Relaxed structures from a DFT study of an O vacancy near the interface of amorphous ZrO2 on amorphous Al2O3

They can include metastable forms and reference structures, such as a clean host or a free molecule. Learned potentials proposed many of the starting structures, and made any amorphous part.

A periodic cell (Al52O157Zr40, charge +2), relaxed in r2SCAN:
249
Lattice="11 0 0 0 11 0 0 0 23.5601" pbc="T T T"
Al 3.234 7.117 0.028
O 0.668 4.493 0.123
Zr 10.971 6.545 0.121
Zr 4.565 2.299 0.424
Zr 1.064 9.443 0.352
O 9.582 3.077 0.515
O 3.683 5.385 0.498
O 2.271 0.134 0.565
O 7.032 7.213 0.587
Zr 8.082 1.786 0.811
O 10.051 8.284 1.004
Zr 7.991 8.908 1.014
Zr 4.444 9.985 0.999
O 1.608 7.502 1.27
O 4.317 7.762 1.372
O 8.553 10.931 1.445
O 0.823 1.93 1.639
O 7.403 4.937 1.595
O 6.276 9.817 1.715
Zr 5.31 5.816 1.849
O 4.294 1.097 1.988
O 4.967 3.699 2.026
Zr 10.976 3.782 2.136
O 10.187 5.852 2.087
O 0.772 9.74 2.394
O 6.922 1.604 2.598
Zr 2.088 0.6 2.727
O 3.337 9.865 2.701
Zr 10.581 8.024 3.005
O 1.589 4.272 3.08
O 8.487 8.885 3.075
Zr 2.893 7.931 3.197
O 3.87 6.149 3.332
Zr 8.262 5.298 3.375
O 6.602 6.645 3.41
Zr 7.432 10.76 3.416
Zr 5.177 2.408 3.577
O 9.492 3.591 3.584
O 1.179 7.001 3.976
O 9.082 0.752 4.14
O 3.26 1.678 4.076
O 6.944 3.896 4.254
O 0.979 0.767 4.427
O 9.384 6.905 4.387
O 6.047 9.52 4.387
Zr 2.645 4.97 4.566
O 4.409 3.947 4.728
Zr 7.469 7.905 4.834
O 10.868 8.956 4.916
Zr 8.369 2.486 5.024
O 3.376 8.359 5.112
O 6.507 1.441 5.181
Zr 10.402 10.84 5.452
O 8.418 9.72 5.579
O 1.823 3.395 5.712
O 7.551 5.943 5.737
Zr 2.365 1.414 5.924
Zr 0.037 7.128 5.942
Zr 5.813 4.771 6.03
Zr 4.775 9.427 6.024
O 4.179 0.398 6.132
O 1.708 5.882 6.213
O 10.012 1.868 6.309
O 10.29 5.185 6.412
O 4.269 5.997 6.529
O 6.507 8.257 6.599
O 1.33 10.854 6.684
O 7.804 3.446 6.764
O 4.947 3.294 7.224
Zr 5.784 1.392 7.313
Zr 0.839 4.132 7.318
O 1.11 8.107 7.395
Zr 8.514 5.248 7.491
Zr 7.836 9.617 7.514
O 9.945 10.424 7.525
O 9.309 7.448 7.571
O 7.78 0.74 7.68
Zr 2.945 6.935 7.682
O 5.84 10.299 7.763
O 3.741 8.803 7.93
O 1.615 2.287 8.015
O 6.482 5.331 8.082
Zr 9.506 1.542 8.273
Zr 0.779 9.947 8.339
O 10.143 3.569 8.498
O 4.043 0.986 8.647
O 1.443 5.594 8.67
O 6.242 2.358 9.14
Zr 5.293 4.151 9.157
Zr 4.42 10.1 9.411
O 8.922 5.584 9.493
O 8.433 9.197 9.501
Zr 9.645 7.519 9.638
O 10.723 0.57 9.673
O 3.365 3.796 9.749
O 3.722 6.484 9.657
O 2.207 10.553 9.717
Zr 2.611 1.928 9.778
O 0.299 8.62 9.929
O 8.781 2.223 10.26
O 6.183 10.812 10.296
O 5.82 8.274 10.437
Zr 9.861 3.981 10.529
Zr 2.043 5.524 10.616
O 0.996 3.704 10.751
Zr 6.301 1.696 11.073
O 6.038 3.896 11.066
O 4.272 1.412 11.221
O 10.797 5.946 11.239
O 3.742 9.331 11.242
Zr 7.258 9.348 11.197
Zr 1.687 9.318 11.398
O 8.67 7.656 11.529
Zr 9.928 0.817 11.559
O 2.09 7.399 11.585
Zr 4.361 7.369 11.595
O 1.882 1.529 11.821
O 7.949 0.431 12.02
O 8.538 4.698 12.088
O 3.524 5.456 12.148
O 10.407 2.615 12.324
Al 9.431 6.262 12.28
O 0.022 10.228 12.261
Al 1.122 2.985 12.413
Al 6.732 4.697 12.422
O 6.185 6.408 12.406
Al 3.345 0.871 12.691
O 6.416 2.193 13.105
O 7.057 8.985 13.274
O 2.284 10.318 13.301
O 4.799 10.956 13.4
Al 7.26 7.243 13.516
O 1.633 4.183 13.582
Al 7.915 1.309 13.738
O 4.009 8.017 13.721
Al 3.004 5.377 13.809
O 9.625 0.519 13.906
O 8.822 6.415 13.916
Al 0.48 10.616 14.003
O 3.511 1.944 14.128
O 6.869 4.548 14.199
Al 3.786 9.794 14.298
Al 5.296 1.47 14.367
O 8.727 2.762 14.505
Al 8.635 4.563 14.602
O 4.488 5.51 14.744
O 0.87 1.292 14.782
O 6.864 0.486 14.919
Al 6.725 9.735 14.877
Al 10.171 1.834 14.989
O 2.061 6.057 15.192
O 6.614 7.215 15.164
Al 4.805 7.327 15.18
O 0.172 9.423 15.183
O 10.39 4.478 15.251
Al 5.623 4.406 15.449
Al 1.131 4.54 15.36
O 5.133 9.301 15.556
Al 2.49 1.541 15.701
O 3.279 10.86 15.709
O 5.325 2.679 15.78
O 8.111 9.225 15.899
O 2.118 3.327 16.109
O 8.285 5.343 16.252
Al 8.075 7.396 16.272
O 9.633 1.228 16.55
O 9.85 7.242 16.559
Al 0.075 8.531 16.636
Al 9.048 10.484 16.722
Al 10.071 5.475 16.783
O 4.119 7.225 16.821
Al 2.402 6.365 16.975
Al 4.276 10.286 17.121
O 5.804 4.925 17.172
O 0.774 5.406 17.263
O 1.54 7.887 17.412
Al 5.535 2.283 17.513
O 2.678 1.552 17.601
O 7.25 2.917 17.696
Al 7.503 4.751 17.724
O 10.316 9.786 17.708
O 5.361 0.591 17.778
Al 8.569 1.778 17.843
O 7.201 7.207 17.801
O 7.942 0.128 17.942
Al 2.511 3.329 17.873
Al 5.434 7.576 18.012
O 3.121 5.111 18.064
O 5.349 9.27 18.201
O 2.849 10.084 18.232
O 9.65 4.518 18.251
O 4.399 3.132 18.638
Al 4.794 4.939 18.689
Al 6.581 10.412 18.85
Al 2.058 8.706 18.881
O 1.136 3.461 19.032
Al 2.658 0.566 19.216
Al 0.23 4.957 19.169
O 9.18 2.166 19.407
O 7.61 5.212 19.411
O 5.13 6.556 19.379
Al 10.641 10.427 19.354
O 0.827 0.688 19.511
Al 7.888 7.137 19.53
O 9.587 7.111 19.713
O 7.451 9.022 19.684
O 0.62 9.062 19.829
Al 8.828 3.952 19.899
O 1.064 6.29 20.027
O 2.971 7.965 20.154
O 6.608 0.522 20.337
O 2.696 1.987 20.343
Al 0.932 2.269 20.337
O 5.29 4.436 20.48
O 9.435 10.847 20.546
Al 3.901 3.211 20.571
Al 10.954 7.612 20.574
O 3.704 10.655 20.631
Al 8.217 1.319 20.736
O 10.328 4.301 20.774
Al 2.624 6.332 20.95
O 7.827 3.096 21.125
Al 5.634 6.108 21.191
O 7.104 7.094 21.191
O 2.873 4.53 21.27
Al 5.154 0.353 21.449
Al 7.106 8.836 21.386
Al 3.866 8.934 21.363
O 4.968 2.27 21.632
O 5.529 9.436 21.81
Al 6.316 3.491 21.854
O 4.225 6.961 21.924
O 0.387 2.362 22.051
O 0.047 8.087 22.29
Al 9.484 10.628 22.288
O 8.418 1.007 22.5
Al 10.31 3.826 22.553
O 6.321 5.105 22.602
O 1.865 6.338 22.604
O 8.328 9.317 22.569
O 9.34 5.488 22.934
O 3.008 8.925 23.017
Al 2.416 4.541 23.06
O 0.006 10.95 23.071
O 4.981 0.413 23.226
O 2.683 2.768 23.384
Al 1.211 1.506 23.463
O 6.525 2.716 23.513
Al 7.69 5.69 23.541

A periodic cell (Al52O157Zr40), relaxed in r2SCAN:
249
Lattice="11 0 0 0 11 0 0 0 23.5601" pbc="T T T"
Al 3.27 7.109 0.023
O 0.699 4.484 0.125
Zr 0.007 6.535 0.142
Zr 4.595 2.261 0.418
Zr 1.089 9.432 0.36
O 9.605 3.069 0.504
O 3.716 5.374 0.493
O 2.284 0.123 0.566
O 7.088 7.208 0.571
Zr 8.103 1.787 0.815
O 10.083 8.271 1.032
Zr 8.023 8.9 1.024
Zr 4.465 9.968 1.005
O 1.66 7.506 1.238
O 4.359 7.744 1.369
O 8.586 10.933 1.431
O 0.842 1.925 1.649
O 7.423 4.931 1.61
O 6.301 9.805 1.716
Zr 5.33 5.784 1.866
O 4.323 1.06 1.981
O 4.98 3.661 2.02
O 10.21 5.841 2.103
Zr 10.995 3.788 2.159
O 0.77 9.749 2.394
O 6.936 1.588 2.591
Zr 2.068 0.572 2.748
O 3.336 9.845 2.689
O 1.592 4.277 3.117
Zr 10.605 8.031 3.056
O 8.49 8.904 3.097
Zr 2.928 7.907 3.22
O 3.892 6.117 3.333
Zr 8.276 5.305 3.415
O 6.619 6.653 3.405
Zr 7.441 10.757 3.429
Zr 5.17 2.36 3.586
O 9.496 3.573 3.582
O 1.211 7.039 3.929
O 3.241 1.633 4.074
O 9.072 0.729 4.206
O 6.959 3.896 4.253
O 9.387 6.924 4.404
O 6.056 9.541 4.419
O 0.963 0.719 4.461
Zr 2.682 4.955 4.619
O 4.422 3.885 4.715
Zr 7.461 7.912 4.876
O 10.876 8.945 4.981
Zr 8.37 2.485 5.059
O 3.393 8.369 5.132
O 6.495 1.447 5.184
Zr 10.387 10.822 5.55
O 8.442 9.677 5.646
O 1.847 3.378 5.738
O 7.559 5.946 5.732
Zr 2.33 1.383 5.955
Zr 5.838 4.743 6.012
O 4.144 0.407 6.144
Zr 10.963 7.125 6.059
Zr 4.773 9.452 6.073
O 1.642 5.891 6.182
O 10.226 5.129 6.333
O 4.215 5.964 6.344
O 10.007 1.915 6.359
O 6.503 8.281 6.64
O 7.736 3.437 6.768
O 1.262 10.865 6.769
O 4.867 3.33 7.245
Zr 0.751 4.117 7.295
Zr 5.747 1.444 7.394
O 1.128 8.103 7.458
Zr 8.512 5.216 7.572
Zr 2.973 6.896 7.618
Zr 7.784 9.706 7.575
O 9.889 10.431 7.61
O 7.771 0.81 7.744
O 9.436 7.27 7.674
O 5.803 10.351 7.778
O 1.497 2.293 8.039
O 6.452 5.338 8.007
O 3.774 8.756 7.977
Zr 9.507 1.659 8.367
Zr 0.707 9.898 8.442
O 10.033 3.732 8.534
O 1.461 5.547 8.596
O 3.966 0.96 8.655
Zr 5.182 4.274 9.146
O 6.172 2.421 9.163
O 3.944 6.113 9.355
O 8.283 9.093 9.496
Zr 4.348 10.076 9.506
O 8.616 5.582 9.627
O 10.725 0.673 9.714
Zr 2.489 1.804 9.775
O 3.296 3.654 9.829
Zr 9.515 7.433 9.828
O 2.144 10.511 9.762
O 0.095 8.688 10.031
O 8.794 2.315 10.308
O 6.131 10.907 10.27
O 5.684 8.434 10.419
Zr 2.195 5.381 10.472
O 0.885 3.822 10.841
Zr 9.703 4.201 10.779
O 2.304 7.389 10.952
Zr 6.179 1.772 11.096
O 5.883 3.955 11.072
O 4.183 1.36 11.229
O 10.606 6.114 11.204
Zr 7.212 9.499 11.217
O 3.623 9.421 11.403
Zr 9.905 0.972 11.619
Zr 4.347 7.485 11.643
Zr 1.52 9.178 11.57
O 1.808 1.552 11.844
O 8.682 7.88 11.77
O 7.913 0.485 12.016
O 3.513 5.579 12.148
O 8.39 4.485 12.31
O 6.219 6.504 12.305
O 10.961 10.388 12.283
Al 1.123 3.043 12.448
Al 6.617 4.771 12.401
O 10.402 2.729 12.502
Al 3.253 0.818 12.699
Al 10.286 7.183 12.706
O 6.311 2.169 13.122
O 6.958 9.061 13.215
Al 7.494 7.326 13.252
O 2.149 10.27 13.427
O 4.702 10.916 13.4
O 1.724 4.206 13.602
O 3.924 7.984 13.724
Al 7.85 1.342 13.782
Al 2.981 5.501 13.801
O 9.597 0.67 13.932
O 8.981 6.451 13.865
O 3.459 1.9 14.127
Al 0.335 10.745 14.061
O 6.731 4.602 14.163
Al 8.536 4.585 14.289
Al 3.727 9.776 14.331
Al 5.229 1.413 14.366
O 8.554 2.806 14.551
O 4.454 5.535 14.748
O 0.856 1.388 14.8
O 6.796 0.443 14.903
Al 6.743 9.678 14.883
Al 10.163 2.13 14.98
O 6.702 7.261 14.974
Al 4.893 7.321 15.128
O 2.031 6.068 15.22
O 10.507 4.124 15.289
Al 5.554 4.371 15.421
Al 1.232 4.468 15.366
O 10.836 9.727 15.416
O 5.122 9.258 15.532
Al 2.483 1.537 15.712
O 5.279 2.645 15.773
O 8.179 9.197 15.824
O 3.285 10.849 15.751
O 2.284 3.343 16.139
O 8.349 5.283 16.106
Al 8.145 7.343 16.109
O 9.726 1.29 16.508
O 9.923 7.16 16.479
Al 9.295 10.468 16.524
Al 10.1 5.351 16.677
Al 0.045 8.509 16.691
O 4.176 7.2 16.787
Al 2.436 6.355 16.976
O 5.833 4.897 17.127
Al 4.313 10.265 17.132
O 0.793 5.375 17.26
O 1.563 7.893 17.392
Al 5.572 2.261 17.488
O 2.666 1.531 17.635
Al 7.563 4.714 17.608
O 7.28 2.878 17.65
O 7.272 7.169 17.683
O 8.027 0.059 17.791
O 5.399 0.572 17.768
Al 8.601 1.716 17.772
O 10.302 9.713 17.807
Al 2.567 3.317 17.907
Al 5.511 7.553 17.949
O 3.159 5.129 18.11
O 9.657 4.47 18.188
O 5.422 9.246 18.166
O 2.892 10.056 18.255
O 4.437 3.123 18.626
Al 4.861 4.936 18.671
Al 6.697 10.377 18.759
Al 2.077 8.687 18.887
O 1.16 3.462 19.036
Al 0.227 4.957 19.125
Al 2.675 0.545 19.227
O 7.626 5.176 19.316
O 5.225 6.558 19.343
O 9.176 2.119 19.363
Al 7.937 7.093 19.444
Al 10.656 10.398 19.39
O 0.847 0.662 19.551
O 7.538 8.979 19.625
O 9.643 7.034 19.668
Al 8.83 3.906 19.832
O 0.659 9.036 19.871
O 1.092 6.257 20.026
O 3.013 7.928 20.136
O 6.66 0.475 20.283
O 2.725 1.984 20.338
Al 0.959 2.267 20.335
O 5.316 4.436 20.474
Al 3.941 3.198 20.561
Al 10.975 7.57 20.575
O 3.722 10.638 20.638
O 9.454 10.835 20.573
Al 8.238 1.301 20.71
O 10.317 4.266 20.741
Al 2.656 6.301 20.938
O 7.835 3.076 21.082
O 7.177 7.066 21.139
Al 5.692 6.107 21.167
O 2.909 4.504 21.278
Al 7.174 8.809 21.33
Al 3.91 8.908 21.344
Al 5.206 0.313 21.413
O 5.015 2.242 21.603
O 5.587 9.406 21.736
Al 6.346 3.481 21.843
O 4.272 6.944 21.907
O 0.417 2.361 22.053
O 0.048 8.048 22.294
Al 9.486 10.636 22.314
O 8.415 1.014 22.494
Al 10.331 3.826 22.538
O 6.378 5.1 22.582
O 1.904 6.325 22.594
O 8.347 9.308 22.567
O 9.378 5.474 22.938
O 3.056 8.916 23.004
Al 2.448 4.527 23.062
O 0.019 10.94 23.082
O 5.015 0.374 23.201
O 2.715 2.752 23.39
Al 1.23 1.502 23.473
O 6.543 2.714 23.506
Al 7.729 5.672 23.554

A periodic cell (Al52O157Zr40, charge -1, net moment 1 μB), relaxed in r2SCAN:
249
Lattice="11 0 0 0 11 0 0 0 23.5601" pbc="T T T"
Al 3.3 7.102 0.035
O 0.715 4.481 0.084
Al 7.751 5.627 0.065
Zr 0.027 6.534 0.147
Zr 4.6 2.252 0.435
O 9.616 3.066 0.441
Zr 1.099 9.426 0.362
O 3.741 5.368 0.491
O 2.291 0.115 0.557
O 7.106 7.184 0.592
Zr 8.118 1.808 0.856
O 10.093 8.28 1.024
Zr 8.024 8.885 1.03
Zr 4.471 9.966 1.019
O 1.686 7.51 1.239
O 4.376 7.74 1.388
O 8.586 10.94 1.432
O 0.852 1.92 1.623
O 7.403 4.884 1.658
O 6.311 9.8 1.714
Zr 5.371 5.769 1.912
O 4.324 1.047 1.987
O 4.949 3.647 2.032
Zr 10.971 3.789 2.105
O 10.287 5.875 2.102
O 0.769 9.741 2.389
O 6.928 1.587 2.618
Zr 2.055 0.57 2.738
O 3.33 9.842 2.693
O 1.558 4.246 3.129
Zr 10.591 8.008 3.053
O 8.494 8.895 3.1
Zr 2.928 7.901 3.22
O 9.445 3.417 3.379
O 3.876 6.109 3.351
O 6.593 6.661 3.43
Zr 7.454 10.763 3.442
Zr 5.157 2.378 3.613
Zr 8.302 5.245 3.553
O 1.213 7.031 3.941
O 3.219 1.629 4.068
O 9.075 0.736 4.19
O 6.801 3.872 4.248
O 9.393 6.925 4.442
O 6.045 9.543 4.414
O 0.949 0.717 4.453
Zr 2.62 4.965 4.602
O 4.331 3.876 4.756
Zr 7.44 7.904 4.862
Zr 8.347 2.552 5.019
O 10.869 8.953 4.983
O 3.385 8.379 5.138
O 6.465 1.454 5.221
Zr 10.363 10.84 5.531
O 8.418 9.7 5.633
O 1.791 3.38 5.746
O 7.53 5.927 5.725
Zr 2.313 1.396 5.936
Zr 5.787 4.734 6.017
O 4.125 0.416 6.149
Zr 10.953 7.143 6.067
Zr 4.766 9.465 6.063
O 1.627 5.903 6.204
O 10.217 5.139 6.344
O 9.981 1.929 6.363
O 4.203 5.987 6.403
O 6.495 8.286 6.637
O 7.671 3.436 6.788
O 1.252 10.887 6.772
O 4.827 3.34 7.273
Zr 0.736 4.128 7.307
Zr 5.752 1.464 7.371
O 1.119 8.121 7.473
Zr 8.479 5.197 7.558
Zr 2.959 6.914 7.644
Zr 7.775 9.71 7.564
O 9.877 10.438 7.6
O 9.42 7.284 7.67
O 7.757 0.807 7.779
O 5.793 10.365 7.771
O 6.427 5.352 8.023
O 3.764 8.773 7.988
O 1.473 2.308 8.067
Zr 9.492 1.661 8.353
Zr 0.694 9.922 8.437
O 10.008 3.738 8.536
O 1.472 5.556 8.616
O 3.958 0.977 8.657
O 6.165 2.441 9.166
Zr 5.166 4.285 9.157
O 3.943 6.171 9.447
O 8.288 9.104 9.492
Zr 4.347 10.101 9.492
O 8.608 5.588 9.623
O 10.699 0.67 9.716
Zr 2.487 1.818 9.775
O 3.276 3.678 9.841
Zr 9.513 7.44 9.808
O 2.132 10.528 9.77
O 0.089 8.698 10.03
O 8.781 2.326 10.323
O 6.135 10.914 10.268
O 5.702 8.435 10.401
Zr 2.151 5.384 10.504
O 0.854 3.809 10.845
Zr 9.683 4.205 10.768
O 2.251 7.378 11.003
Zr 6.188 1.78 11.089
O 5.872 3.955 11.082
O 4.187 1.362 11.228
O 10.613 6.113 11.194
Zr 7.212 9.499 11.207
O 3.624 9.394 11.37
Zr 9.898 0.976 11.616
Zr 4.34 7.454 11.568
Zr 1.516 9.187 11.56
O 1.811 1.562 11.847
O 8.676 7.87 11.759
O 7.913 0.487 12.021
O 3.512 5.566 12.145
O 8.38 4.489 12.314
O 6.212 6.506 12.299
O 10.958 10.399 12.286
Al 6.606 4.774 12.404
O 10.396 2.719 12.533
Al 1.112 3.042 12.455
Al 3.256 0.826 12.696
Al 10.278 7.188 12.696
O 6.312 2.167 13.124
Al 7.489 7.328 13.24
O 6.97 9.065 13.212
O 2.154 10.272 13.414
O 4.702 10.913 13.389
O 1.725 4.218 13.593
O 3.916 7.968 13.712
Al 7.849 1.341 13.785
Al 2.98 5.531 13.796
O 8.974 6.455 13.863
O 9.589 0.66 13.951
O 3.464 1.899 14.13
Al 0.335 10.746 14.059
O 6.724 4.603 14.165
Al 8.527 4.587 14.284
Al 3.728 9.762 14.311
Al 5.231 1.407 14.363
O 8.55 2.807 14.556
O 0.861 1.387 14.795
O 4.449 5.532 14.751
O 6.792 0.439 14.903
Al 6.751 9.671 14.878
Al 10.165 2.133 14.972
O 6.703 7.264 14.968
Al 4.892 7.321 15.114
O 2.027 6.069 15.224
O 10.519 4.119 15.291
Al 5.547 4.368 15.422
Al 1.242 4.463 15.356
O 10.849 9.729 15.422
O 5.126 9.254 15.519
Al 2.489 1.53 15.71
O 3.289 10.839 15.741
O 5.283 2.641 15.774
O 8.19 9.197 15.819
O 2.287 3.339 16.138
O 8.358 5.283 16.097
Al 8.156 7.339 16.094
O 9.743 1.297 16.51
O 9.933 7.158 16.473
Al 9.306 10.473 16.519
Al 10.111 5.348 16.673
Al 0.052 8.509 16.697
O 4.181 7.201 16.78
Al 2.441 6.353 16.979
O 5.843 4.897 17.124
Al 4.326 10.255 17.119
O 0.798 5.379 17.27
O 1.57 7.893 17.395
Al 5.582 2.256 17.487
O 2.68 1.527 17.629
O 7.29 2.877 17.647
Al 7.573 4.713 17.6
O 7.286 7.165 17.673
O 8.034 0.065 17.778
O 5.404 0.567 17.763
Al 8.615 1.718 17.773
O 10.305 9.716 17.81
Al 2.577 3.313 17.907
Al 5.523 7.545 17.94
O 3.172 5.122 18.102
O 5.445 9.241 18.149
O 9.659 4.461 18.176
O 2.911 10.048 18.248
O 4.454 3.122 18.624
Al 4.874 4.933 18.674
Al 6.712 10.377 18.754
Al 2.091 8.684 18.89
O 1.165 3.46 19.031
Al 0.233 4.96 19.126
Al 2.7 0.536 19.223
O 7.635 5.176 19.308
O 5.234 6.555 19.335
O 9.188 2.115 19.365
Al 7.956 7.095 19.434
Al 10.665 10.396 19.399
O 0.869 0.65 19.542
O 7.568 8.987 19.612
O 9.665 7.028 19.652
Al 8.833 3.904 19.826
O 0.669 9.031 19.867
O 1.111 6.254 20.028
O 3.028 7.929 20.139
O 6.675 0.475 20.276
O 2.748 1.984 20.32
Al 0.982 2.254 20.322
O 5.333 4.436 20.478
Al 3.962 3.196 20.565
Al 10.99 7.564 20.577
O 3.737 10.636 20.632
O 9.469 10.84 20.588
Al 8.249 1.301 20.723
O 10.316 4.286 20.727
Al 2.677 6.302 20.944
O 7.844 3.074 21.077
O 7.191 7.075 21.114
Al 5.723 6.101 21.175
O 2.925 4.504 21.271
Al 7.197 8.814 21.318
Al 3.931 8.902 21.35
Al 5.222 0.311 21.416
O 5.036 2.237 21.599
O 5.609 9.409 21.716
Al 6.365 3.474 21.86
O 4.301 6.943 21.904
O 0.433 2.358 22.025
O 0.066 8.047 22.29
Al 9.484 10.646 22.337
O 8.41 1.018 22.509
Al 10.348 3.833 22.51
O 6.426 5.096 22.579
O 1.933 6.331 22.596
O 8.354 9.304 22.57
O 9.39 5.479 22.955
O 3.084 8.911 23.007
Al 2.474 4.528 23.06
O 0.03 10.942 23.077
O 5.013 0.364 23.2
O 2.73 2.745 23.373
Al 1.239 1.496 23.457
O 6.549 2.703 23.519

A periodic cell (Al52O157Zr40, charge +2), relaxed in HSE06:
249
Lattice="11 0 0 0 11 0 0 0 23.5601" pbc="T T T"
Al 3.265 7.117 0.026
O 0.673 4.496 0.138
Zr 10.976 6.543 0.14
Zr 4.566 2.277 0.433
Zr 1.059 9.45 0.351
O 9.583 3.07 0.525
O 3.706 5.388 0.507
O 2.254 0.139 0.568
O 7.057 7.217 0.558
Zr 8.076 1.792 0.798
O 10.026 8.271 0.995
Zr 7.981 8.903 0.991
Zr 4.433 9.991 1.012
O 1.571 7.531 1.297
O 4.312 7.745 1.399
O 8.526 10.943 1.429
O 7.389 4.942 1.591
O 0.828 1.941 1.655
O 6.268 9.803 1.689
Zr 5.309 5.787 1.87
O 4.293 1.073 1.991
O 4.956 3.675 2.045
Zr 10.969 3.792 2.146
O 10.182 5.836 2.079
O 0.707 9.792 2.356
O 6.912 1.602 2.592
Zr 2.063 0.59 2.729
O 3.28 9.839 2.671
Zr 10.576 8.077 2.983
O 1.572 4.284 3.092
O 8.489 8.907 3.051
Zr 2.921 7.899 3.189
O 3.879 6.11 3.344
Zr 8.264 5.314 3.36
O 6.626 6.665 3.374
Zr 7.447 10.768 3.372
Zr 5.176 2.381 3.588
O 9.487 3.609 3.592
O 1.176 7.044 3.962
O 3.259 1.65 4.079
O 9.051 0.757 4.16
O 6.957 3.923 4.246
O 0.977 0.746 4.432
O 9.397 6.924 4.366
O 6.075 9.572 4.377
Zr 2.679 4.899 4.566
O 4.428 3.905 4.757
Zr 7.476 7.932 4.806
O 10.876 8.982 4.888
Zr 8.357 2.506 5.035
O 3.435 8.356 5.067
O 6.487 1.51 5.21
Zr 10.381 10.85 5.461
O 8.442 9.692 5.592
O 1.794 3.372 5.7
O 7.528 5.992 5.718
Zr 0.131 7.134 5.846
Zr 2.358 1.4 5.924
Zr 5.847 4.739 6.042
Zr 4.796 9.429 6.019
O 4.174 0.391 6.17
O 1.762 5.867 6.165
O 9.99 1.852 6.311
O 10.329 5.307 6.507
O 4.3 5.95 6.566
O 6.495 8.274 6.55
O 7.867 3.546 6.728
O 1.3 10.875 6.7
O 5.017 3.27 7.243
Zr 5.788 1.348 7.349
Zr 0.863 4.131 7.325
O 1.101 8.079 7.368
Zr 8.5 5.367 7.467
Zr 7.859 9.571 7.517
O 9.94 10.414 7.524
O 7.784 0.73 7.667
Zr 2.972 6.906 7.672
O 9.116 7.556 7.66
O 5.856 10.263 7.784
O 3.753 8.775 7.888
O 1.717 2.31 8
O 6.498 5.33 8.094
Zr 9.51 1.52 8.279
Zr 0.766 9.921 8.329
O 10.236 3.513 8.508
O 1.52 5.559 8.642
O 4.082 0.95 8.703
O 6.27 2.329 9.16
Zr 5.344 4.115 9.155
Zr 4.415 10.042 9.399
O 8.996 5.59 9.454
O 8.42 9.27 9.563
O 10.727 0.543 9.66
O 3.425 3.798 9.746
O 3.689 6.541 9.676
Zr 9.594 7.559 9.67
O 2.208 10.504 9.684
Zr 2.669 1.95 9.782
O 0.278 8.611 9.914
O 8.834 2.222 10.234
O 6.118 10.808 10.347
O 5.801 8.282 10.448
Zr 9.9 3.981 10.5
Zr 2.045 5.563 10.613
O 1.038 3.734 10.752
Zr 6.271 1.692 11.098
O 6.053 3.881 11.072
O 10.805 5.942 11.243
O 3.726 9.33 11.24
Zr 7.226 9.373 11.21
O 4.267 1.469 11.268
Zr 1.678 9.329 11.38
Zr 9.929 0.824 11.538
O 8.638 7.639 11.536
O 2.073 7.422 11.589
Zr 4.344 7.384 11.606
O 1.888 1.532 11.803
O 7.947 0.449 11.999
O 8.54 4.691 12.037
O 3.493 5.48 12.147
O 0.028 10.239 12.248
O 10.427 2.615 12.281
Al 9.424 6.239 12.263
Al 1.136 2.992 12.395
Al 6.75 4.703 12.411
O 6.176 6.406 12.403
Al 3.333 0.875 12.706
O 6.412 2.183 13.117
O 7.059 8.984 13.274
O 2.28 10.314 13.296
O 4.788 10.955 13.405
Al 7.267 7.239 13.499
O 1.64 4.166 13.592
Al 7.914 1.309 13.729
O 4.005 8.017 13.721
Al 3 5.371 13.814
O 9.621 0.522 13.875
O 8.82 6.389 13.899
Al 0.48 10.607 13.993
O 3.502 1.929 14.152
O 6.88 4.542 14.19
Al 3.78 9.792 14.3
Al 5.294 1.46 14.372
O 8.747 2.764 14.488
Al 8.641 4.564 14.614
O 4.493 5.505 14.732
O 0.86 1.272 14.79
O 6.867 0.476 14.909
Al 6.722 9.725 14.877
Al 10.165 1.808 14.981
O 2.062 6.038 15.202
O 6.62 7.219 15.152
Al 4.809 7.325 15.174
O 0.158 9.424 15.18
O 10.389 4.494 15.265
Al 5.629 4.403 15.439
Al 1.127 4.526 15.36
O 5.129 9.297 15.552
Al 2.478 1.526 15.709
O 3.265 10.843 15.717
O 5.329 2.677 15.775
O 8.106 9.221 15.904
O 2.09 3.308 16.124
O 8.283 5.345 16.259
Al 8.071 7.394 16.273
O 9.606 1.215 16.537
O 9.844 7.247 16.562
Al 0.071 8.537 16.635
Al 9.037 10.476 16.73
Al 10.072 5.482 16.794
O 4.12 7.216 16.813
Al 2.396 6.36 16.978
Al 4.264 10.287 17.128
O 5.797 4.919 17.165
O 0.769 5.415 17.285
O 1.539 7.891 17.413
Al 5.527 2.284 17.509
O 2.677 1.544 17.608
O 7.242 2.919 17.688
Al 7.491 4.753 17.724
O 10.317 9.795 17.71
O 5.355 0.59 17.777
Al 8.551 1.772 17.835
O 7.194 7.2 17.8
O 7.93 0.124 17.942
Al 2.505 3.321 17.88
Al 5.428 7.573 18.008
O 3.115 5.103 18.058
O 5.341 9.268 18.196
O 2.843 10.081 18.248
O 9.652 4.525 18.261
O 4.394 3.131 18.635
Al 4.784 4.936 18.681
Al 6.569 10.41 18.848
Al 2.047 8.703 18.891
O 1.137 3.461 19.043
Al 2.651 0.566 19.224
Al 0.229 4.955 19.175
O 9.163 2.162 19.395
O 7.605 5.208 19.409
O 5.117 6.551 19.371
Al 10.638 10.432 19.359
O 0.824 0.69 19.529
Al 7.885 7.135 19.527
O 9.579 7.109 19.735
O 7.447 9.023 19.671
O 0.605 9.058 19.831
Al 8.823 3.944 19.894
O 1.054 6.282 20.055
O 2.951 7.966 20.176
O 6.597 0.515 20.339
O 2.697 1.992 20.342
Al 0.935 2.275 20.351
O 5.275 4.436 20.478
O 9.429 10.854 20.546
Al 3.893 3.218 20.58
Al 10.948 7.609 20.589
O 3.688 10.656 20.641
Al 8.205 1.318 20.726
O 10.322 4.273 20.781
Al 2.616 6.333 20.974
O 7.807 3.087 21.107
Al 5.634 6.104 21.18
O 7.09 7.104 21.175
O 2.869 4.532 21.292
Al 5.142 0.349 21.45
Al 7.1 8.844 21.369
Al 3.859 8.94 21.369
O 4.957 2.272 21.642
O 5.523 9.44 21.791
Al 6.309 3.486 21.851
O 4.228 6.959 21.924
O 0.403 2.366 22.069
O 0.061 8.073 22.305
Al 9.476 10.642 22.287
O 8.417 1.024 22.495
Al 10.318 3.827 22.566
O 6.341 5.103 22.581
O 1.878 6.34 22.639
O 8.314 9.334 22.56
O 9.354 5.483 22.944
O 3.025 8.926 23.04
Al 2.426 4.543 23.082
O 10.998 10.941 23.07
O 4.954 0.403 23.225
O 2.698 2.775 23.411
Al 1.212 1.518 23.482
O 6.512 2.709 23.515
Al 7.698 5.686 23.536
